Relaxed structures from a DFT study of cyclo[C(CH2CH3)(O)CHCCHCHCH] adsorbed on Ru(0001)

They can include metastable forms and reference structures, such as a clean host or a free molecule. Learned potentials proposed many of the starting structures, and made any amorphous part.

A slab (C8H9ORu64), relaxed in rev-vdW-DF2 with the first 32 atoms held:
82
Lattice="10.8425 0 0 -5.4212 9.3898 0 0 0 25" pbc="T T F"
Ru 0 1.565 6
Ru 2.711 1.565 6
Ru 5.421 1.565 6
Ru 8.132 1.565 6
Ru -1.355 3.912 6
Ru 1.355 3.912 6
Ru 4.066 3.912 6
Ru 6.777 3.912 6
Ru -2.711 6.26 6
Ru 0 6.26 6
Ru 2.711 6.26 6
Ru 5.421 6.26 6
Ru -4.066 8.607 6
Ru -1.355 8.607 6
Ru 1.355 8.607 6
Ru 4.066 8.607 6
Ru 1.355 0.783 8.138
Ru 4.066 0.783 8.138
Ru 6.777 0.783 8.138
Ru 9.487 0.783 8.138
Ru 0 3.13 8.138
Ru 2.711 3.13 8.138
Ru 5.421 3.13 8.138
Ru 8.132 3.13 8.138
Ru -1.355 5.477 8.138
Ru 1.355 5.477 8.138
Ru 4.066 5.477 8.138
Ru 6.777 5.477 8.138
Ru -2.711 7.825 8.138
Ru 0 7.825 8.138
Ru 2.711 7.825 8.138
Ru 5.421 7.825 8.138
Ru 0 1.542 10.246
Ru -1.382 3.913 10.229
Ru 0.017 6.274 10.241
Ru 2.721 1.572 10.275
Ru 5.428 1.567 10.27
Ru 8.131 1.569 10.276
Ru 1.385 3.916 10.261
Ru 4.077 3.906 10.274
Ru 6.783 3.889 10.273
Ru 2.712 6.247 10.275
Ru -2.711 6.251 10.26
Ru 5.424 6.259 10.282
Ru -4.058 8.601 10.283
Ru -1.349 8.606 10.269
Ru 1.366 8.605 10.274
Ru 4.071 8.59 10.277
Ru -0.001 3.091 12.246
Ru 9.483 0.728 12.316
Ru 1.362 0.75 12.326
Ru 4.085 0.752 12.328
Ru 6.784 0.788 12.344
Ru 5.46 3.125 12.343
Ru -1.361 5.503 12.316
Ru 4.09 5.479 12.33
Ru 6.749 5.479 12.324
Ru -2.721 7.826 12.319
Ru 2.718 7.826 12.334
Ru 5.429 7.804 12.335
Ru 0.016 7.871 12.326
Ru 2.684 3.107 12.397
Ru 1.348 5.472 12.409
Ru 8.147 3.1 12.48
C -1.316 3.647 14.015
O 2.285 2.869 14.324
C -0.13 2.886 14.354
C -1.321 5.075 14.385
C -0.045 5.735 14.534
C 1.191 5.018 14.562
H -0.245 1.832 14.654
H -0.05 6.79 14.839
C 1.157 3.53 14.913
H -2.2 5.503 14.876
H 2.043 5.548 15.008
C 1.294 3.3 16.431
H 1.365 2.208 16.575
H 2.264 3.721 16.743
H -0.817 3.466 16.972
H 0.105 4.97 17.195
C 0.159 3.874 17.275
H 0.309 3.627 18.335

A slab (C8H9ORu64), relaxed in rev-vdW-DF2 with the first 32 atoms held:
82
Lattice="10.8425 0 0 -5.4212 9.3898 0 0 0 25" pbc="T T F"
Ru 0 1.565 6
Ru 2.711 1.565 6
Ru 5.421 1.565 6
Ru 8.132 1.565 6
Ru -1.355 3.912 6
Ru 1.355 3.912 6
Ru 4.066 3.912 6
Ru 6.777 3.912 6
Ru -2.711 6.26 6
Ru 0 6.26 6
Ru 2.711 6.26 6
Ru 5.421 6.26 6
Ru -4.066 8.607 6
Ru -1.355 8.607 6
Ru 1.355 8.607 6
Ru 4.066 8.607 6
Ru 1.355 0.783 8.138
Ru 4.066 0.783 8.138
Ru 6.777 0.783 8.138
Ru 9.487 0.783 8.138
Ru 0 3.13 8.138
Ru 2.711 3.13 8.138
Ru 5.421 3.13 8.138
Ru 8.132 3.13 8.138
Ru -1.355 5.477 8.138
Ru 1.355 5.477 8.138
Ru 4.066 5.477 8.138
Ru 6.777 5.477 8.138
Ru -2.711 7.825 8.138
Ru 0 7.825 8.138
Ru 2.711 7.825 8.138
Ru 5.421 7.825 8.138
Ru 0.005 1.532 10.244
Ru -1.387 3.923 10.222
Ru 2.723 1.564 10.266
Ru 5.43 1.566 10.271
Ru 8.132 1.567 10.278
Ru 1.385 3.918 10.25
Ru 4.084 3.918 10.267
Ru 6.776 3.893 10.265
Ru 2.707 6.246 10.286
Ru -2.713 6.255 10.265
Ru 0.022 6.264 10.253
Ru 5.423 6.265 10.284
Ru -4.059 8.612 10.29
Ru -1.351 8.6 10.272
Ru 1.37 8.602 10.274
Ru 4.071 8.589 10.285
Ru -0.041 3.092 12.22
Ru 4.108 0.743 12.323
Ru 9.492 0.733 12.324
Ru 6.783 0.785 12.342
Ru 2.7 3.077 12.344
Ru 5.448 3.129 12.338
Ru -1.352 5.504 12.317
Ru 4.092 5.485 12.332
Ru 6.745 5.479 12.327
Ru -2.715 7.825 12.325
Ru 2.711 7.818 12.344
Ru 5.429 7.805 12.341
Ru 0.019 7.856 12.325
Ru 1.403 0.824 12.382
Ru 8.113 3.123 12.453
Ru 1.35 5.424 12.461
C -1.394 3.646 14.003
O 2.018 2.297 14.119
C -0.34 2.713 14.298
C -1.199 5.053 14.388
H -0.615 1.667 14.537
C 1.278 4.606 14.585
C 0.171 5.502 14.59
C 1.034 3.114 14.836
H -2.003 5.582 14.908
H 2.207 4.978 15.034
H 0.318 6.521 14.963
C 1.222 2.757 16.319
H 1.143 1.659 16.392
H 2.257 3.018 16.599
H -0.816 3.178 16.98
H 0.319 4.521 17.245
C 0.22 3.425 17.257
H 0.378 3.089 18.291

A slab (C8H9ORu64), relaxed in rev-vdW-DF2 with the first 32 atoms held:
82
Lattice="10.8425 0 0 -5.4212 9.3898 0 0 0 25" pbc="T T F"
Ru 0 1.565 6
Ru 2.711 1.565 6
Ru 5.421 1.565 6
Ru 8.132 1.565 6
Ru -1.355 3.912 6
Ru 1.355 3.912 6
Ru 4.066 3.912 6
Ru 6.777 3.912 6
Ru -2.711 6.26 6
Ru 0 6.26 6
Ru 2.711 6.26 6
Ru 5.421 6.26 6
Ru -4.066 8.607 6
Ru -1.355 8.607 6
Ru 1.355 8.607 6
Ru 4.066 8.607 6
Ru 1.355 0.783 8.138
Ru 4.066 0.783 8.138
Ru 6.777 0.783 8.138
Ru 9.487 0.783 8.138
Ru 0 3.13 8.138
Ru 2.711 3.13 8.138
Ru 5.421 3.13 8.138
Ru 8.132 3.13 8.138
Ru -1.355 5.477 8.138
Ru 1.355 5.477 8.138
Ru 4.066 5.477 8.138
Ru 6.777 5.477 8.138
Ru -2.711 7.825 8.138
Ru 0 7.825 8.138
Ru 2.711 7.825 8.138
Ru 5.421 7.825 8.138
Ru 5.407 1.568 10.244
Ru 1.348 8.573 10.229
Ru 4.089 8.603 10.243
Ru -0.003 1.563 10.274
Ru 2.705 1.567 10.277
Ru 8.157 1.58 10.259
Ru -1.354 3.917 10.275
Ru 1.364 3.902 10.283
Ru 4.069 3.911 10.282
Ru 6.797 3.909 10.275
Ru -2.699 6.257 10.271
Ru -0.012 6.263 10.272
Ru 2.709 6.254 10.262
Ru 5.428 6.254 10.269
Ru -4.057 8.606 10.274
Ru -1.345 8.593 10.276
Ru 6.749 0.796 12.241
Ru 1.362 0.78 12.331
Ru 4.024 0.801 12.317
Ru 0.014 3.148 12.33
Ru 2.699 3.137 12.337
Ru 5.4 3.15 12.324
Ru 1.346 5.445 12.323
Ru -1.337 5.511 12.349
Ru 4.067 5.461 12.319
Ru 6.765 5.509 12.328
Ru -2.703 7.828 12.342
Ru 2.728 7.801 12.324
Ru 5.466 7.811 12.327
Ru 9.484 0.773 12.403
Ru 8.103 3.109 12.399
Ru -0.014 7.851 12.474
C 1.142 8.765 14.019
C 6.507 0.787 14.343
O 7.722 2.879 14.333
C 2.368 8.041 14.399
C 9.014 0.846 14.549
C 3.584 8.805 14.539
H 5.536 1.221 14.622
H 4.492 8.268 14.842
C 7.715 1.569 14.908
H 2.295 7.062 14.879
H 9.901 1.313 14.995
C 7.625 1.75 16.439
H 6.347 3.508 16.409
H 5.463 1.989 16.701
H 8.544 2.274 16.757
H 7.648 0.748 16.9
C 6.398 2.53 16.908
H 6.445 2.7 17.992

A slab (C8H9ORu64), relaxed in rev-vdW-DF2 with the first 32 atoms held:
82
Lattice="10.8425 0 0 -5.4212 9.3898 0 0 0 25" pbc="T T F"
Ru 0 1.565 6
Ru 2.711 1.565 6
Ru 5.421 1.565 6
Ru 8.132 1.565 6
Ru -1.355 3.912 6
Ru 1.355 3.912 6
Ru 4.066 3.912 6
Ru 6.777 3.912 6
Ru -2.711 6.26 6
Ru 0 6.26 6
Ru 2.711 6.26 6
Ru 5.421 6.26 6
Ru -4.066 8.607 6
Ru -1.355 8.607 6
Ru 1.355 8.607 6
Ru 4.066 8.607 6
Ru 1.355 0.783 8.138
Ru 4.066 0.783 8.138
Ru 6.777 0.783 8.138
Ru 9.487 0.783 8.138
Ru 0 3.13 8.138
Ru 2.711 3.13 8.138
Ru 5.421 3.13 8.138
Ru 8.132 3.13 8.138
Ru -1.355 5.477 8.138
Ru 1.355 5.477 8.138
Ru 4.066 5.477 8.138
Ru 6.777 5.477 8.138
Ru -2.711 7.825 8.138
Ru 0 7.825 8.138
Ru 2.711 7.825 8.138
Ru 5.421 7.825 8.138
Ru -2.708 6.23 10.247
Ru -4.087 8.619 10.243
Ru -1.318 8.631 10.219
Ru -0.004 1.569 10.286
Ru 2.727 1.563 10.278
Ru 5.42 1.578 10.262
Ru 8.151 1.561 10.284
Ru -1.354 3.923 10.286
Ru 1.357 3.903 10.275
Ru 4.074 3.903 10.272
Ru 6.783 3.897 10.268
Ru 0.005 6.243 10.255
Ru 5.425 6.249 10.267
Ru 2.714 6.262 10.272
Ru 1.365 8.613 10.266
Ru 4.079 8.6 10.288
Ru -2.711 7.879 12.212
Ru 1.317 0.796 12.327
Ru 6.804 0.811 12.325
Ru 9.475 0.789 12.342
Ru 0 3.136 12.341
Ru 2.71 3.122 12.34
Ru 5.411 3.109 12.342
Ru 8.131 3.104 12.334
Ru 1.375 5.449 12.327
Ru 4.011 5.454 12.324
Ru 6.744 5.516 12.342
Ru 0.026 7.814 12.322
Ru 2.72 7.83 12.327
Ru 4.077 0.804 12.445
Ru 5.435 7.758 12.384
Ru -1.393 5.509 12.461
C -1.559 8.788 14.001
O 6.399 6.51 14.116
C -2.9 8.345 14.28
C -0.444 7.916 14.398
H -3.666 9.114 14.498
C -2.073 5.998 14.577
C -0.743 6.506 14.597
C -3.244 6.958 14.828
H 0.418 8.347 14.915
H -2.221 5.01 15.027
H 0.062 5.867 14.973
H 5.161 7.55 16.107
C -3.6 6.955 16.326
H -4.591 8.901 16.507
H 7.036 5.909 16.61
C 6.048 7.835 16.69
H -2.701 7.271 16.885
H 5.807 7.726 17.757

A slab (C8H9ORu64), relaxed in rev-vdW-DF2 with the first 32 atoms held:
82
Lattice="10.8425 0 0 -5.4212 9.3898 0 0 0 25" pbc="T T F"
Ru 0 1.565 6
Ru 2.711 1.565 6
Ru 5.421 1.565 6
Ru 8.132 1.565 6
Ru -1.355 3.912 6
Ru 1.355 3.912 6
Ru 4.066 3.912 6
Ru 6.777 3.912 6
Ru -2.711 6.26 6
Ru 0 6.26 6
Ru 2.711 6.26 6
Ru 5.421 6.26 6
Ru -4.066 8.607 6
Ru -1.355 8.607 6
Ru 1.355 8.607 6
Ru 4.066 8.607 6
Ru 1.355 0.783 8.138
Ru 4.066 0.783 8.138
Ru 6.777 0.783 8.138
Ru 9.487 0.783 8.138
Ru 0 3.13 8.138
Ru 2.711 3.13 8.138
Ru 5.421 3.13 8.138
Ru 8.132 3.13 8.138
Ru -1.355 5.477 8.138
Ru 1.355 5.477 8.138
Ru 4.066 5.477 8.138
Ru 6.777 5.477 8.138
Ru -2.711 7.825 8.138
Ru 0 7.825 8.138
Ru 2.711 7.825 8.138
Ru 5.421 7.825 8.138
Ru 5.415 1.573 10.247
Ru 8.153 1.577 10.242
Ru 0.001 1.559 10.272
Ru 2.715 1.562 10.271
Ru -1.364 3.911 10.274
Ru 1.367 3.911 10.286
Ru 4.064 3.909 10.273
Ru 6.791 3.91 10.264
Ru -2.699 6.253 10.267
Ru -0.004 6.263 10.28
Ru 2.715 6.266 10.263
Ru 5.423 6.26 10.278
Ru -4.061 8.597 10.269
Ru -1.355 8.6 10.261
Ru 1.367 8.591 10.25
Ru 4.062 8.579 10.255
Ru 1.408 0.782 12.314
Ru 4.055 0.791 12.315
Ru 6.764 0.803 12.27
Ru 0.037 3.138 12.321
Ru 2.712 3.111 12.333
Ru 5.396 3.152 12.315
Ru -1.378 5.449 12.344
Ru 1.361 5.45 12.318
Ru 4.085 5.46 12.327
Ru 6.791 5.467 12.335
Ru -2.685 7.82 12.324
Ru 5.435 7.799 12.322
Ru 9.582 0.782 12.401
Ru 8.08 3.168 12.448
Ru 0.003 7.843 12.368
Ru 2.714 7.773 12.546
C 8.02 1.741 13.998
O 1.221 7.73 14.05
C 6.951 0.801 14.368
C 9.385 1.446 14.424
C 9.765 0.079 14.571
C 3.336 8.422 14.571
H 6.045 1.228 14.818
H -0.797 2.253 14.759
C 1.886 8.79 14.873
H 5.352 9.231 14.927
H 3.645 7.491 15.064
C 1.452 8.553 16.317
H 0.36 8.707 16.365
H 1.639 7.495 16.561
H 7.412 1.14 17.084
C 7.59 0.078 17.311
H 3.256 9.299 17.296
H 1.816 9.277 18.334
